Relaxed point defects in Pt3PbSn5 (P4/nmm)

Each is one defect in a periodic cell, named by the atoms that it adds and removes. Nearby atoms may have rearranged, and its site needn't be the most stable one. Unless it was free, the lattice is the bulk crystal's, which may come from another functional.

One interstitial H atom (HPb8Pt24Sn40), relaxed in r2SCAN with the lattice free:
73
Lattice="9.2226 0.0898 0.2979 0.091 9.2396 0.3315 -13.3376 -13.289 18.8449" pbc="T T T"
Pb 1.484 3.999 0.361
Pb 8.569 1.508 0.521
Pb 3.99 6.144 0.553
Pb 6.193 8.531 0.564
H 5.017 1.073 1.337
Pt 1.535 1.716 2.174
Pt 6.164 1.682 2.333
Pt 1.704 6.238 2.328
Pt 6.218 6.379 2.474
Sn 1.547 -0.69 3.403
Sn -0.786 1.667 3.54
Sn -0.699 6.249 3.582
Sn 6.199 -0.655 3.684
Sn 3.804 1.698 3.662
Sn 1.614 3.936 3.701
Sn 6.204 3.999 3.755
Sn 3.905 6.323 3.872
Pt -0.77 -0.712 5.046
Pt 3.834 -0.658 5.205
Pt -0.735 3.922 5.223
Pt 3.87 3.968 5.399
Sn -0.813 -3.059 6.51
Sn -3.121 -0.748 6.562
Sn 3.793 -3.011 6.719
Sn 1.486 -0.704 6.666
Sn -0.765 1.556 6.716
Sn -3.079 3.874 6.693
Sn 3.845 1.6 6.855
Sn 1.522 3.916 6.89
Pt -3.146 -3.115 8.07
Pt 1.432 -3.043 8.227
Pt -3.117 1.532 8.238
Pt 1.509 1.541 8.39
Sn -3.204 -5.464 9.576
Sn -5.508 -3.156 9.6
Sn 1.408 -5.419 9.738
Sn -0.905 -3.114 9.735
Sn -3.153 -0.839 9.752
Sn -5.462 1.46 9.758
Sn 1.449 -0.804 9.89
Sn -0.847 1.511 9.911
Pt -5.566 -5.506 11.102
Pt -0.931 -5.489 11.25
Pt -5.495 -0.912 11.265
Pt -0.912 -0.834 11.413
Sn -5.585 -7.874 12.607
Sn -7.9 -5.56 12.658
Sn -0.977 -7.83 12.801
Sn -3.286 -5.514 12.764
Sn -5.542 -3.254 12.814
Sn -7.855 -0.938 12.776
Sn -0.928 -3.205 12.912
Sn -3.242 -0.891 12.974
Pt -7.946 -7.92 14.12
Pt -3.313 -7.884 14.276
Pt -7.891 -3.297 14.281
Pt -3.275 -3.239 14.426
Sn -7.965 -10.296 15.621
Sn -10.259 -7.949 15.775
Sn -5.683 -7.936 15.768
Sn -10.243 -3.307 15.8
Sn -3.35 -10.22 15.912
Sn -7.916 -5.648 15.89
Sn -3.255 -5.614 15.916
Sn -5.599 -3.286 16.049
Pt -10.263 -10.348 17.032
Pt -5.761 -10.231 17.159
Pt -5.573 -5.717 17.234
Pt -10.301 -5.617 17.177
Pb -10.286 -12.65 18.795
Pb -8.087 -9.98 18.929
Pb -12.671 -5.545 18.952
Pb -5.523 -8.001 19.121
